Relaxed surfaces of TiV2N3 (C2/m)

Miller indices refer to the conventional cell with roughly a = 5.1 Å, b = 8.9 Å, c = 5.1 Å, beta = 109.5°. A slab's termination, or an adsorbate's site, needn't be the most stable one. Unless it was free, the lattice is the bulk crystal's, which may come from another functional.

A (131) slab (36 N, 12 Ti and 24 V atoms), relaxed in r2SCAN with the first 24 atoms held:
72
Lattice="6.5709 0 0 -2.657 7.9827 0 0 0 25.2581" pbc="T T F"
V 0.986 0.242 11.554
N 2.987 0.81 11.582
V 4.948 1.503 11.578
N 0.338 2.195 11.574
V 2.339 2.763 11.601
N 4.285 3.499 11.581
Ti -0.321 4.158 11.589
N 1.643 4.817 11.562
V 3.619 5.494 11.578
N -0.975 6.171 11.594
Ti 0.989 6.83 11.567
N 2.954 7.489 11.575
N 1.016 0.144 13.683
Ti 2.981 0.802 13.691
N 4.945 1.462 13.664
V 0.351 2.139 13.68
N 2.327 2.816 13.696
Ti 4.292 3.475 13.669
N -0.315 4.134 13.677
V 1.631 4.87 13.657
N 3.632 5.438 13.684
V -0.978 6.13 13.68
N 0.983 6.823 13.676
V 2.984 7.391 13.704
N 2.961 0.909 7.3
N 4.272 3.562 7.287
N -1.005 6.209 7.311
N 0.341 2.258 7.354
N 1.634 4.879 7.37
N 2.927 7.524 7.357
V 0.977 0.259 7.498
V 4.937 1.557 7.49
Ti 2.319 2.844 7.473
V -0.343 4.235 7.523
Ti 3.636 5.571 7.47
V 0.886 6.931 7.493
V 2.966 0.843 9.44
N 2.321 2.851 9.441
V 4.272 3.593 9.432
N 3.602 5.553 9.443
N 0.999 0.174 9.455
N 4.934 1.548 9.482
Ti 0.324 2.186 9.461
N -0.31 4.17 9.495
V 1.641 4.854 9.497
V -0.97 6.122 9.494
N 0.967 6.835 9.479
Ti 2.921 7.538 9.473
Ti 1.05 0.094 15.785
N 3.003 0.797 15.779
V 4.94 1.511 15.764
N 0.368 2.08 15.815
V 2.329 2.778 15.761
N 4.28 3.463 15.763
V -0.302 4.04 15.826
N 1.649 4.782 15.817
Ti 3.646 5.447 15.797
N -0.964 6.084 15.776
V 1.004 6.79 15.818
N 2.971 7.459 15.803
V 4.313 3.398 17.735
V 3.084 0.702 17.765
Ti 0.334 2.062 17.789
Ti 1.651 4.789 17.785
V -0.967 6.076 17.768
V 2.993 7.374 17.76
N 1.044 0.108 17.901
N 4.975 1.424 17.947
N 2.336 2.754 17.888
N 3.629 5.375 17.904
N -0.302 4.071 17.971
N 1.009 6.724 17.958

A (10-1) slab (60 N, 20 Ti and 40 V atoms), relaxed in r2SCAN with the first 24 atoms held:
120
Lattice="5.9055 0 0 -0.2056 17.7567 0 0 0 23.2597" pbc="T T F"
N 1.451 0.053 11.63
N 4.398 0.056 11.63
Ti 2.912 1.523 11.625
N 1.416 3.01 11.601
N 4.347 3.017 11.621
V 2.873 4.494 11.63
V 5.826 4.494 11.63
N 1.399 5.97 11.639
V 5.81 7.436 11.556
Ti 2.835 7.464 11.634
N 1.348 8.931 11.63
N 4.295 8.934 11.63
Ti 2.809 10.401 11.625
N 1.313 11.888 11.601
N 4.245 11.895 11.621
V 2.77 13.372 11.63
V 5.723 13.372 11.63
N 1.296 14.848 11.639
Ti 2.732 16.342 11.634
V 5.707 16.315 11.556
V 5.842 1.551 11.704
N 4.33 5.977 11.658
V 5.739 10.429 11.704
N 4.227 14.856 11.658
N 4.403 2.939 7.328
N 4.3 11.818 7.328
N 1.464 0.018 7.384
N 1.444 2.965 7.419
N 1.422 5.935 7.442
N 4.395 5.899 7.4
N 1.361 8.897 7.384
N 4.34 8.865 7.369
N 1.341 11.843 7.419
N 1.319 14.813 7.442
N 4.293 14.777 7.4
N 4.237 17.744 7.369
Ti 5.876 1.495 7.527
V 5.831 4.421 7.546
Ti 5.811 7.411 7.539
Ti 5.773 10.373 7.527
V 5.728 13.299 7.546
Ti 5.708 16.29 7.539
V 2.931 1.456 7.592
V 3.004 4.401 7.555
V 2.911 7.369 7.58
V 2.828 10.334 7.592
V 2.902 13.28 7.555
V 2.809 16.248 7.58
V 4.398 2.977 9.448
V 4.295 11.856 9.448
V 1.44 0.039 9.545
V 4.392 0.009 9.503
N 5.871 1.501 9.513
Ti 1.432 2.996 9.513
N 2.882 4.463 9.539
N 5.827 4.47 9.534
Ti 1.385 5.915 9.538
N 2.817 7.447 9.535
N 5.798 7.411 9.484
V 1.337 8.917 9.545
V 4.289 8.887 9.503
N 5.768 10.379 9.513
Ti 1.329 11.875 9.513
N 2.779 13.341 9.539
N 5.724 13.348 9.534
Ti 1.282 14.793 9.538
N 2.714 16.326 9.535
N 5.696 16.29 9.484
N 2.92 1.506 9.555
V 4.295 5.946 9.57
N 2.817 10.384 9.555
V 4.192 14.825 9.57
V 4.409 0.07 13.715
N 2.929 1.54 13.724
V 1.452 3.041 13.69
Ti 4.361 3.072 13.721
N 2.865 4.525 13.721
N 5.825 4.517 13.726
Ti 4.314 5.991 13.746
N 2.827 7.482 13.705
N 5.781 7.486 13.747
V 4.306 8.948 13.715
N 2.827 10.418 13.724
V 1.349 11.919 13.69
Ti 4.259 11.951 13.721
N 2.762 13.403 13.721
N 5.722 13.396 13.726
Ti 4.212 14.869 13.746
N 2.724 16.36 13.705
N 5.678 16.365 13.747
V 1.457 0.1 13.757
N 5.854 1.576 13.776
V 1.349 6.01 13.811
V 1.354 8.978 13.757
N 5.751 10.454 13.776
V 1.246 14.888 13.811
V 2.835 1.618 15.68
Ti 5.841 1.576 15.721
V 2.742 4.586 15.705
V 5.821 4.566 15.714
V 2.815 7.531 15.667
Ti 5.776 7.492 15.733
V 2.732 10.496 15.68
Ti 5.738 10.454 15.721
V 5.718 13.445 15.714
V 2.639 13.464 15.705
V 2.713 16.41 15.667
Ti 5.674 16.371 15.733
N 4.325 3.052 15.817
N 4.303 6.023 15.84
N 4.222 11.931 15.817
N 4.2 14.901 15.84
N 1.407 0.122 15.891
N 4.386 0.091 15.876
N 1.351 3.088 15.859
N 1.344 6.048 15.932
N 1.304 9 15.891
N 4.283 8.969 15.876
N 1.248 11.967 15.859
N 1.241 14.926 15.932

A (021) slab (48 N, 16 Ti and 32 V atoms), relaxed in r2SCAN with the first 36 atoms held:
96
Lattice="6.5709 0 0 1.2901 10.1651 0 0 0 27.6168" pbc="T T F"
N 1.664 1.435 11.475
N 2.309 6.517 11.475
Ti 6.27 0.832 11.74
Ti 6.915 5.914 11.74
N 4.306 0.242 12.037
N 4.951 5.325 12.037
V 2.974 4.702 12.303
V 3.619 9.784 12.303
N 0.998 4.079 12.568
N 1.643 9.161 12.568
Ti 5.604 3.49 12.865
Ti 6.249 8.572 12.865
N 3.64 2.887 13.131
N 4.285 7.969 13.131
V 1.694 2.225 13.454
V 2.339 7.308 13.454
N 6.264 1.697 13.663
N 6.909 6.779 13.663
V 4.303 1.068 13.954
V 4.948 6.15 13.954
N 2.342 0.439 14.244
N 2.987 5.522 14.244
V 0.986 4.993 14.454
V 1.631 10.076 14.454
N 5.611 4.332 14.776
N 6.256 9.414 14.776
Ti 3.647 3.729 15.042
Ti 4.292 8.811 15.042
N 1.682 3.14 15.339
N 2.327 8.222 15.339
V 6.276 2.516 15.604
V 6.922 7.599 15.604
N 4.3 1.893 15.87
N 4.945 6.976 15.87
Ti 2.336 1.304 16.167
Ti 2.981 6.387 16.167
V 3.433 0.134 7.655
N 2.251 4.704 7.663
V 4.078 5.216 7.655
N 2.896 9.786 7.663
N 4.981 3.643 8.114
N 5.626 8.725 8.114
V 7.007 4.142 8.17
V 7.652 9.224 8.17
Ti 2.96 3.025 8.598
Ti 3.605 8.107 8.598
N 1.001 2.396 8.738
N 1.646 7.479 8.738
V 5.616 1.988 9.102
V 6.261 7.071 9.102
N 3.667 1.182 9.217
N 4.312 6.264 9.217
Ti 1.599 0.671 9.519
Ti 2.244 5.754 9.519
N 6.226 0.066 9.807
N 6.871 5.148 9.807
V 4.959 4.451 10.135
V 5.604 9.534 10.135
N 2.952 3.857 10.368
N 3.597 8.939 10.368
V 0.948 3.282 10.651
V 1.593 8.365 10.651
N 5.572 2.652 10.958
N 6.217 7.734 10.958
V 3.593 2.005 11.171
V 4.238 7.088 11.171
N 0.404 0.727 16.45
N 1.049 5.81 16.45
V 5.067 0.134 16.71
V 5.712 5.216 16.71
N 3.716 4.557 16.932
N 4.361 9.64 16.932
V 1.741 3.994 17.258
V 2.386 9.076 17.258
N 6.301 3.362 17.566
N 6.946 8.444 17.566
V 4.365 2.641 17.829
V 5.01 7.723 17.829
N 2.396 2.146 18.085
N 3.041 7.229 18.085
Ti 0.389 1.527 18.562
Ti 1.034 6.609 18.562
V 3.111 0.268 18.659
N 5.007 0.908 18.689
V 3.756 5.351 18.659
N 5.652 5.991 18.689
N 1.766 4.915 19.137
N 2.411 9.997 19.137
Ti 6.179 4.148 19.372
Ti 6.824 9.231 19.372
V 2.376 3.254 19.647
V 3.021 8.337 19.647
N 4.29 3.697 19.682
N 4.935 8.779 19.682
N 0.686 2.649 20.134
N 1.331 7.732 20.134
